Relaxed structures: Cmcm YGe3(010) on Fm-3m Pd(100)

5 cells of YGe3(010) on 10 of Pd(100), with [201] along [01-2]; the film is strained by +0.3% and −2.5% in the plane and +0.9% along its normal. The learned potential PET-MAD placed the film on the substrate, for up to three pairs of terminations. DFT then relaxed up to 6 Å on each side of the interface, with the rest of the substrate held and the rest of the film rigid, and the same atoms of each slab alone.

The interface (60 Ge, 60 Pd and 20 Y atoms), relaxed in r2SCAN+rVV10:
140
Lattice="2.7557 8.2673 0 -8.2673 2.7557 0 0 0 44.8" pbc="T T F"
Pd -4.132 1.379 7.075
Pd -1.376 1.379 7.075
Pd -6.888 4.134 7.075
Pd -4.132 4.134 7.075
Pd -1.376 4.134 7.075
Pd -6.888 6.89 7.075
Pd -4.132 6.89 7.075
Pd -1.376 6.89 7.075
Pd 1.38 6.89 7.075
Pd -4.132 9.646 7.075
Pd -8.266 2.756 8.995
Pd -5.511 2.756 8.995
Pd -2.755 2.756 8.995
Pd 0.001 2.756 8.995
Pd -5.51 5.512 8.995
Pd -2.755 5.512 8.995
Pd 0.001 5.512 8.995
Pd -5.511 8.267 8.995
Pd -2.755 8.267 8.995
Pd 0.001 8.267 8.995
Pd -4.132 1.379 10.926
Pd -1.377 1.379 10.926
Pd -6.888 4.135 10.926
Pd -4.132 4.135 10.926
Pd -1.376 4.135 10.926
Pd -6.888 6.89 10.926
Pd -4.132 6.891 10.926
Pd -1.377 6.891 10.926
Pd 1.379 6.89 10.926
Pd -4.132 9.646 10.926
Pd -2.753 2.759 12.844
Pd -5.516 2.755 12.858
Pd 0.011 2.761 12.861
Pd -5.505 5.518 12.864
Pd -2.755 5.522 12.862
Pd 0.005 5.511 12.866
Pd -5.511 8.271 12.852
Pd -2.756 8.272 12.868
Pd 0.004 8.261 12.861
Pd 2.753 8.266 12.865
Pd -4.123 1.413 14.806
Pd -1.407 1.385 14.8
Pd -6.881 4.138 14.775
Pd -4.1 4.129 14.805
Pd -1.382 4.11 14.805
Pd -6.859 6.927 14.837
Pd -4.162 6.92 14.832
Pd -1.371 6.891 14.784
Pd 1.407 6.862 14.842
Pd -4.16 9.623 14.83
Pd -5.564 2.753 16.74
Pd 0.06 2.757 16.721
Pd -2.763 5.565 16.734
Pd 0.008 8.222 16.744
Pd -0.053 0.06 16.786
Pd -5.451 5.471 16.793
Pd -0.052 5.45 16.818
Pd -2.71 8.327 16.779
Pd -2.747 2.763 17.003
Pd -5.503 8.285 17.102
Ge -6.88 4.157 18.407
Ge -1.382 6.913 18.396
Ge -0.904 3.264 18.833
Ge -2.287 0.972 18.851
Ge -4.553 2.379 18.858
Ge -3.172 4.625 18.881
Ge -5.173 6.495 18.939
Ge -3.682 8.623 18.941
Ge 0.983 5.238 18.963
Ge -5.802 10.11 18.951
Y -6.57 2.272 21.165
Y -2.725 2.798 21.191
Y -7.156 6.075 21.171
Y -3.248 6.651 21.169
Y 0.546 7.219 21.172
Ge -5.485 8.31 22.149
Ge -0.524 1.132 22.162
Ge -4.931 4.463 22.16
Ge -1.064 5.002 22.167
Ge -1.637 8.864 22.168
Ge -2.453 0.87 23.727
Ge -6.862 4.176 23.727
Ge -3.004 4.728 23.727
Ge 0.854 5.279 23.727
Ge -3.555 8.586 23.727
Y -4.657 2.523 24.732
Y -0.799 3.074 24.732
Y -5.208 6.381 24.732
Y -1.35 6.932 24.732
Y -5.759 10.239 24.732
Ge -0.525 1.145 26.995
Ge -6.586 2.246 27.021
Ge -2.728 2.797 27.021
Ge -4.934 4.452 26.995
Ge -1.076 5.003 26.995
Ge -7.137 6.104 27.021
Ge -3.279 6.655 27.021
Ge 0.579 7.206 27.021
Ge -5.485 8.31 26.995
Ge -1.627 8.861 26.995
Ge -0.523 1.144 29.466
Ge -6.587 2.248 29.493
Ge -2.729 2.799 29.493
Ge -4.933 4.451 29.466
Ge -1.075 5.002 29.466
Ge -7.138 6.105 29.493
Ge -3.28 6.657 29.493
Ge 0.578 7.208 29.493
Ge -5.484 8.309 29.466
Ge -1.626 8.86 29.466
Y -2.452 0.87 31.756
Y -6.861 4.176 31.756
Y -3.003 4.728 31.756
Y 0.855 5.279 31.756
Y -3.554 8.586 31.756
Ge -4.657 2.523 32.759
Ge -0.799 3.074 32.759
Ge -5.208 6.381 32.759
Ge -1.35 6.932 32.759
Ge -5.759 10.239 32.759
Ge -6.583 2.244 34.344
Ge -2.725 2.795 34.344
Ge -7.134 6.102 34.344
Ge -3.276 6.653 34.344
Ge 0.582 7.204 34.344
Y -0.522 1.141 35.295
Y -4.931 4.448 35.295
Y -1.073 4.999 35.295
Y -5.482 8.306 35.295
Y -1.624 8.857 35.295
Ge -2.448 0.862 37.768
Ge -4.637 2.527 37.754
Ge -0.779 3.078 37.754
Ge -6.857 4.169 37.768
Ge -2.999 4.72 37.768
Ge 0.859 5.271 37.768
Ge -5.188 6.385 37.754
Ge -1.33 6.936 37.754
Ge -3.55 8.578 37.768
Ge -5.739 10.243 37.754

The strained slab of Cmcm YGe3(010) alone (60 Ge and 20 Y atoms), relaxed in r2SCAN+rVV10:
80
Lattice="2.7557 8.2673 0 -8.2673 2.7557 0 0 0 33.6" pbc="T T F"
Ge 1.192 5.546 7.012
Ge -1.229 2.48 7.052
Ge -5.611 6.238 7.076
Ge -7.196 4.378 7.328
Ge -2.83 4.357 7.255
Ge -3.418 8.932 7.317
Ge -4.631 2.501 7.404
Ge -0.965 6.614 7.383
Ge -0.075 9.023 7.646
Ge -5.519 10.144 7.616
Y -3.276 6.621 9.311
Y 1.067 3.422 9.786
Y 0.674 7.225 9.847
Y -6.549 2.313 9.886
Y -2.758 2.782 9.892
Ge -4.927 4.559 10.725
Ge -5.426 8.293 10.743
Ge -1.636 8.789 10.714
Ge -0.512 1.188 10.778
Ge -1.107 5.048 10.761
Ge -2.447 0.883 12.328
Ge -6.856 4.19 12.328
Ge -2.998 4.741 12.328
Ge 0.86 5.292 12.328
Ge -3.549 8.599 12.328
Y -4.651 2.536 13.332
Y -0.793 3.088 13.332
Y -5.202 6.394 13.332
Y -1.344 6.946 13.332
Y -5.753 10.252 13.332
Ge -0.519 1.158 15.595
Ge -6.58 2.259 15.622
Ge -2.722 2.81 15.622
Ge -4.928 4.465 15.595
Ge -1.07 5.016 15.595
Ge -7.132 6.117 15.622
Ge -3.274 6.668 15.622
Ge 0.585 7.22 15.622
Ge -5.479 8.323 15.595
Ge -1.621 8.874 15.595
Ge -0.518 1.158 18.066
Ge -6.581 2.261 18.094
Ge -2.723 2.812 18.094
Ge -4.927 4.465 18.066
Ge -1.069 5.016 18.066
Ge -7.132 6.119 18.094
Ge -3.274 6.67 18.094
Ge 0.584 7.221 18.094
Ge -5.478 8.323 18.066
Ge -1.62 8.874 18.066
Y -2.446 0.883 20.356
Y -6.856 4.19 20.356
Y -2.997 4.741 20.356
Y 0.861 5.292 20.356
Y -3.549 8.599 20.356
Ge -4.651 2.536 21.36
Ge -0.793 3.087 21.36
Ge -5.202 6.394 21.36
Ge -1.344 6.946 21.36
Ge -5.753 10.252 21.36
Ge -6.578 2.257 22.944
Ge -2.72 2.808 22.944
Ge -7.129 6.115 22.944
Ge -3.271 6.666 22.944
Ge 0.587 7.217 22.944
Y -0.516 1.155 23.895
Y -4.926 4.461 23.895
Y -1.068 5.013 23.895
Y -5.477 8.319 23.895
Y -1.619 8.871 23.895
Ge -2.442 0.876 26.368
Ge -4.631 2.54 26.355
Ge -0.773 3.091 26.355
Ge -6.852 4.183 26.368
Ge -2.994 4.734 26.368
Ge 0.864 5.285 26.368
Ge -5.182 6.398 26.355
Ge -1.324 6.949 26.355
Ge -3.545 8.592 26.368
Ge -5.733 10.256 26.355

The interface (60 Ge, 60 Pd and 20 Y atoms), relaxed in r2SCAN+rVV10:
140
Lattice="2.7557 8.2673 0 -8.2673 2.7557 0 0 0 44.8" pbc="T T F"
Pd -4.132 1.379 7.044
Pd -1.376 1.379 7.044
Pd -6.888 4.134 7.044
Pd -4.132 4.134 7.044
Pd -1.376 4.134 7.044
Pd -6.888 6.89 7.044
Pd -4.132 6.89 7.044
Pd -1.376 6.89 7.044
Pd 1.38 6.89 7.044
Pd -4.132 9.646 7.044
Pd -8.266 2.756 8.964
Pd -5.511 2.756 8.964
Pd -2.755 2.756 8.964
Pd 0.001 2.756 8.964
Pd -5.51 5.512 8.964
Pd -2.755 5.512 8.964
Pd 0.001 5.512 8.964
Pd -5.511 8.267 8.964
Pd -2.755 8.267 8.964
Pd 0.001 8.267 8.964
Pd -4.132 1.379 10.895
Pd -1.377 1.379 10.895
Pd -6.888 4.135 10.895
Pd -4.132 4.135 10.895
Pd -1.376 4.135 10.895
Pd -6.888 6.89 10.895
Pd -4.132 6.891 10.895
Pd -1.377 6.891 10.895
Pd 1.379 6.89 10.895
Pd -4.132 9.646 10.895
Pd -0.044 0.058 12.817
Pd -5.457 2.8 12.82
Pd -2.7 2.785 12.836
Pd -0.025 2.812 12.84
Pd -2.734 5.46 12.837
Pd -0.054 5.483 12.837
Pd -5.57 8.222 12.818
Pd -2.713 8.211 12.821
Pd -5.515 5.511 12.857
Pd -0.001 8.264 12.855
Pd -4.144 9.643 14.541
Pd -4.046 1.425 14.697
Pd -6.94 4.22 14.708
Pd -4.104 6.81 14.708
Pd 1.296 6.842 14.704
Pd -1.373 1.603 14.889
Pd -3.906 4.135 14.89
Pd 1.131 4.141 14.91
Pd -1.388 6.637 14.889
Pd -1.395 4.116 15.674
Pd -5.597 2.743 16.45
Pd -2.758 8.347 16.448
Pd -5.436 8.282 16.485
Pd -5.507 10.941 16.472
Pd -5.525 5.509 16.607
Pd -0.006 8.255 16.581
Pd -3.019 2.47 17.306
Pd 0.234 2.51 17.312
Pd -3.022 5.749 17.288
Pd 0.205 5.764 17.303
Y -5.311 3.632 18.851
Y -1.423 4.117 18.858
Y -5.827 7.346 18.856
Y -1.899 7.987 18.858
Y 1.8 8.512 18.858
Ge -3.093 1.956 19.847
Ge -3.588 5.791 19.841
Ge 0.236 6.28 19.849
Ge -4.188 9.623 19.793
Ge 0.728 2.434 19.859
Ge -5.562 5.492 21.407
Ge -1.695 6.031 21.444
Ge 2.165 6.585 21.4
Ge -2.269 9.911 21.396
Ge -1.17 2.198 21.451
Y -7.226 3.281 22.389
Y -3.369 3.842 22.393
Y 0.506 4.388 22.393
Y -3.903 7.703 22.388
Y -0.054 8.248 22.382
Ge -3.087 1.909 24.641
Ge 0.771 2.46 24.641
Ge -3.638 5.767 24.641
Ge 0.22 6.319 24.641
Ge -4.189 9.625 24.641
Ge -5.29 3.561 24.667
Ge -1.432 4.112 24.667
Ge -5.841 7.419 24.667
Ge -1.983 7.97 24.667
Ge 1.875 8.522 24.667
Ge -3.086 1.909 27.112
Ge 0.772 2.46 27.112
Ge -5.291 3.563 27.139
Ge -1.433 4.114 27.139
Ge -3.637 5.767 27.112
Ge 0.221 6.318 27.112
Ge -5.842 7.421 27.139
Ge -1.984 7.972 27.139
Ge 1.874 8.523 27.139
Ge -4.188 9.625 27.112
Y -1.156 2.185 29.402
Y -5.565 5.492 29.402
Y -1.707 6.043 29.402
Y 2.151 6.594 29.402
Y -2.258 9.901 29.402
Ge -7.219 3.287 30.405
Ge -3.361 3.839 30.405
Ge 0.497 4.39 30.405
Ge -3.912 7.697 30.405
Ge -0.054 8.248 30.405
Ge -5.29 3.563 31.988
Ge -1.432 4.114 31.988
Ge -5.841 7.421 31.988
Ge -1.983 7.972 31.988
Ge 1.875 8.523 31.988
Y -3.085 1.91 32.993
Y 0.773 2.461 32.993
Y -3.636 5.768 32.993
Y 0.222 6.319 32.993
Y -4.187 9.626 32.993
Ge -1.155 2.187 35.298
Ge -7.23 3.285 35.273
Ge -3.372 3.836 35.273
Ge 0.486 4.387 35.273
Ge -5.564 5.494 35.298
Ge -1.706 6.045 35.298
Ge 2.152 6.596 35.298
Ge -3.923 7.694 35.273
Ge -0.065 8.245 35.273
Ge -2.257 9.903 35.298
Ge -1.163 2.184 37.79
Ge -7.221 3.287 37.773
Ge -3.363 3.838 37.773
Ge 0.495 4.389 37.773
Ge -5.572 5.491 37.79
Ge -1.714 6.042 37.79
Ge 2.144 6.593 37.79
Ge -3.914 7.696 37.773
Ge -0.056 8.247 37.773
Ge -2.266 9.9 37.79

The strained slab of Cmcm YGe3(010) alone (60 Ge and 20 Y atoms), relaxed in r2SCAN+rVV10:
80
Lattice="2.7557 8.2673 0 -8.2673 2.7557 0 0 0 32" pbc="T T F"
Y -5.334 3.554 6.623
Y -1.476 4.105 6.623
Y -5.885 7.412 6.623
Y -2.027 7.964 6.623
Y 1.831 8.515 6.623
Ge -3.129 1.901 7.291
Ge 0.729 2.452 7.291
Ge -3.68 5.759 7.291
Ge 0.178 6.31 7.291
Ge -4.231 9.617 7.291
Ge -1.2 2.176 8.958
Ge -5.609 5.483 8.958
Ge -1.752 6.034 8.958
Ge 2.107 6.585 8.958
Ge -2.303 9.892 8.958
Y -7.263 3.279 9.94
Y -3.405 3.83 9.94
Y 0.453 4.381 9.94
Y -3.956 7.688 9.94
Y -0.098 8.239 9.94
Ge -3.13 1.901 12.188
Ge 0.728 2.452 12.188
Ge -5.333 3.552 12.214
Ge -1.475 4.104 12.214
Ge -3.681 5.759 12.188
Ge 0.177 6.31 12.188
Ge -5.885 7.411 12.214
Ge -2.027 7.962 12.214
Ge 1.831 8.513 12.214
Ge -4.232 9.617 12.188
Ge -3.129 1.9 14.659
Ge 0.729 2.451 14.659
Ge -5.334 3.554 14.687
Ge -1.476 4.105 14.687
Ge -3.68 5.758 14.659
Ge 0.178 6.309 14.659
Ge -5.885 7.412 14.687
Ge -2.027 7.963 14.687
Ge 1.831 8.515 14.687
Ge -4.231 9.616 14.659
Y -1.199 2.176 16.949
Y -5.609 5.483 16.949
Y -1.75 6.035 16.949
Y 2.108 6.586 16.949
Y -2.302 9.892 16.949
Ge -7.262 3.279 17.953
Ge -3.404 3.83 17.953
Ge 0.454 4.381 17.953
Ge -3.955 7.688 17.953
Ge -0.097 8.239 17.953
Ge -5.333 3.554 19.535
Ge -1.476 4.105 19.535
Ge -5.885 7.412 19.535
Ge -2.027 7.963 19.535
Ge 1.831 8.515 19.535
Y -3.128 1.901 20.54
Y 0.73 2.452 20.54
Y -3.679 5.759 20.54
Y 0.179 6.31 20.54
Y -4.231 9.617 20.54
Ge -1.198 2.178 22.845
Ge -7.273 3.276 22.821
Ge -3.415 3.827 22.821
Ge 0.443 4.378 22.821
Ge -5.607 5.485 22.845
Ge -1.749 6.036 22.845
Ge 2.109 6.588 22.845
Ge -3.966 7.685 22.821
Ge -0.108 8.236 22.821
Ge -2.3 9.895 22.845
Ge -1.206 2.175 25.337
Ge -7.264 3.278 25.32
Ge -3.406 3.829 25.32
Ge 0.452 4.381 25.32
Ge -5.616 5.482 25.337
Ge -1.758 6.033 25.337
Ge 2.1 6.584 25.337
Ge -3.957 7.687 25.32
Ge -0.099 8.239 25.32
Ge -2.309 9.891 25.337

The interface (60 Ge, 60 Pd and 20 Y atoms), relaxed in r2SCAN+rVV10:
140
Lattice="2.7557 8.2673 0 -8.2673 2.7557 0 0 0 44.8" pbc="T T F"
Pd -4.132 1.379 7.239
Pd -1.376 1.379 7.239
Pd -6.888 4.134 7.239
Pd -4.132 4.134 7.239
Pd -1.376 4.134 7.239
Pd -6.888 6.89 7.239
Pd -4.132 6.89 7.239
Pd -1.376 6.89 7.239
Pd 1.38 6.89 7.239
Pd -4.132 9.646 7.239
Pd -8.266 2.756 9.159
Pd -5.511 2.756 9.159
Pd -2.755 2.756 9.159
Pd 0.001 2.756 9.159
Pd -5.51 5.512 9.159
Pd -2.755 5.512 9.159
Pd 0.001 5.512 9.159
Pd -5.511 8.267 9.159
Pd -2.755 8.267 9.159
Pd 0.001 8.267 9.159
Pd -4.132 1.379 11.091
Pd -1.377 1.379 11.091
Pd -6.888 4.135 11.091
Pd -4.132 4.135 11.091
Pd -1.376 4.135 11.091
Pd -6.888 6.89 11.091
Pd -4.132 6.891 11.091
Pd -1.377 6.891 11.091
Pd 1.379 6.89 11.091
Pd -4.132 9.646 11.091
Pd -8.261 2.754 13.028
Pd -5.507 2.756 13.022
Pd -2.756 2.756 13.036
Pd -0.001 2.756 13.019
Pd -5.512 5.515 13.028
Pd -2.751 5.511 13.028
Pd 0.005 5.513 13.02
Pd -5.508 8.268 13.037
Pd -2.757 8.269 13.021
Pd -0.003 8.27 13.028
Pd -1.363 1.382 14.954
Pd -6.89 4.135 15.002
Pd -4.149 4.13 14.956
Pd 1.361 4.103 14.976
Pd -1.356 4.165 14.973
Pd -4.114 6.897 14.96
Pd -1.376 6.893 15.005
Pd 1.367 6.886 14.954
Pd -1.397 9.611 14.987
Pd -4.109 9.676 14.985
Pd -2.753 2.761 16.862
Pd -5.511 8.266 16.864
Pd 0.006 2.738 17.05
Pd -5.52 2.775 17.049
Pd -5.473 5.526 17.008
Pd -2.791 5.498 17
Pd -0.007 5.528 17.042
Pd 0.049 8.279 17.013
Pd 2.722 8.255 17.009
Pd -2.741 8.249 17.081
Ge -1.558 1.618 18.593
Ge -3.964 3.907 18.596
Ge 1.548 6.653 18.588
Ge -4.315 7.118 18.602
Ge -0.005 4.141 19.043
Ge -6.43 5.198 19.14
Ge -1.861 5.82 19.146
Ge -2.755 9.673 19.064
Ge -7.417 2.975 19.204
Ge -0.883 8.05 19.186
Ge -1.68 1.943 21.142
Ge 1.646 6.321 21.14
Ge -3.874 3.616 21.165
Ge -4.427 7.407 21.166
Ge -0.021 4.133 21.487
Ge -6.046 5.312 21.538
Ge -2.256 5.711 21.541
Ge -2.773 9.625 21.5
Ge -7.895 2.965 21.585
Ge -0.421 8.057 21.575
Y -3.6 1.654 23.716
Y 0.258 2.205 23.716
Y -4.152 5.512 23.716
Y -0.293 6.063 23.716
Y -4.703 9.37 23.716
Ge -5.805 3.308 24.719
Ge -1.947 3.859 24.719
Ge -6.356 7.166 24.719
Ge -2.498 7.717 24.719
Ge 1.36 8.268 24.719
Ge -7.735 3.032 26.302
Ge -3.877 3.583 26.302
Ge -0.018 4.134 26.302
Ge -4.428 7.441 26.302
Ge -0.57 7.992 26.302
Y -1.671 1.93 27.306
Y -6.081 5.237 27.306
Y -2.223 5.788 27.306
Y 1.635 6.339 27.306
Y -2.774 9.646 27.306
Ge -3.601 1.653 29.596
Ge 0.257 2.204 29.596
Ge -5.807 3.307 29.569
Ge -1.949 3.858 29.569
Ge -4.152 5.511 29.596
Ge -0.294 6.062 29.596
Ge -6.358 7.165 29.569
Ge -2.5 7.717 29.569
Ge 1.358 8.268 29.569
Ge -4.703 9.369 29.596
Ge -5.806 3.307 32.041
Ge -1.948 3.858 32.041
Ge -6.357 7.165 32.041
Ge -2.499 7.716 32.041
Ge 1.359 8.267 32.041
Ge -3.602 1.654 32.068
Ge 0.256 2.205 32.068
Ge -4.153 5.512 32.068
Ge -0.295 6.063 32.068
Ge -4.704 9.37 32.068
Y -7.733 3.031 34.311
Y -3.874 3.582 34.311
Y -0.017 4.133 34.311
Y -4.426 7.44 34.311
Y -0.568 7.991 34.311
Ge -1.67 1.93 35.305
Ge -6.079 5.237 35.305
Ge -2.221 5.788 35.305
Ge 1.637 6.339 35.305
Ge -2.772 9.646 35.305
Ge -3.602 1.654 36.997
Ge 0.256 2.205 36.997
Ge -4.153 5.512 36.997
Ge -0.295 6.063 36.997
Ge -4.704 9.37 36.997
Y -5.807 3.309 37.595
Y -1.949 3.86 37.595
Y -6.358 7.167 37.595
Y -2.5 7.718 37.595
Y 1.358 8.269 37.595

The strained slab of Cmcm YGe3(010) alone (60 Ge and 20 Y atoms), relaxed in r2SCAN+rVV10:
80
Lattice="2.7557 8.2673 0 -8.2673 2.7557 0 0 0 32" pbc="T T F"
Ge -1.665 1.931 6.672
Ge -7.728 3.034 6.696
Ge -3.871 3.584 6.696
Ge -0.012 4.135 6.696
Ge -6.075 5.237 6.672
Ge -2.216 5.789 6.672
Ge 1.64 6.34 6.673
Ge -4.42 7.441 6.696
Ge -0.564 7.993 6.696
Ge -2.768 9.646 6.672
Ge -1.664 1.931 9.129
Ge -6.073 5.238 9.129
Ge -2.215 5.788 9.129
Ge 1.643 6.34 9.129
Ge -2.766 9.647 9.129
Ge -7.725 3.033 9.162
Ge -3.867 3.585 9.162
Ge -0.009 4.136 9.162
Ge -4.419 7.442 9.161
Ge -0.56 7.994 9.162
Y -3.591 1.656 11.457
Y 0.267 2.207 11.457
Y -4.143 5.514 11.457
Y -0.284 6.065 11.457
Y -4.694 9.372 11.457
Ge -5.796 3.309 12.46
Ge -1.938 3.86 12.46
Ge -6.348 7.167 12.46
Ge -2.489 7.718 12.46
Ge 1.369 8.269 12.46
Ge -7.726 3.034 14.043
Ge -3.868 3.585 14.043
Ge -0.01 4.136 14.043
Ge -4.419 7.443 14.043
Ge -0.561 7.994 14.043
Y -1.662 1.931 15.047
Y -6.072 5.238 15.047
Y -2.213 5.789 15.047
Y 1.644 6.34 15.047
Y -2.765 9.647 15.047
Ge -3.592 1.654 17.337
Ge 0.266 2.205 17.337
Ge -5.798 3.309 17.311
Ge -1.94 3.86 17.311
Ge -4.143 5.512 17.337
Ge -0.285 6.063 17.337
Ge -6.349 7.167 17.311
Ge -2.491 7.718 17.311
Ge 1.367 8.269 17.311
Ge -4.694 9.37 17.337
Ge -3.593 1.656 19.809
Ge 0.265 2.207 19.809
Ge -5.797 3.308 19.782
Ge -1.938 3.859 19.782
Ge -4.144 5.514 19.809
Ge -0.286 6.065 19.809
Ge -6.348 7.166 19.782
Ge -2.49 7.718 19.782
Ge 1.368 8.269 19.782
Ge -4.695 9.372 19.809
Y -7.724 3.033 22.052
Y -3.865 3.584 22.052
Y -0.008 4.135 22.052
Y -4.417 7.442 22.052
Y -0.559 7.993 22.052
Ge -1.661 1.931 23.046
Ge -6.07 5.238 23.046
Ge -2.212 5.789 23.046
Ge 1.646 6.341 23.046
Ge -2.764 9.647 23.046
Ge -3.593 1.655 24.738
Ge 0.265 2.206 24.738
Ge -4.144 5.513 24.738
Ge -0.286 6.064 24.738
Ge -4.695 9.371 24.738
Y -5.798 3.31 25.336
Y -1.94 3.861 25.336
Y -6.349 7.168 25.336
Y -2.491 7.72 25.336
Y 1.367 8.271 25.336
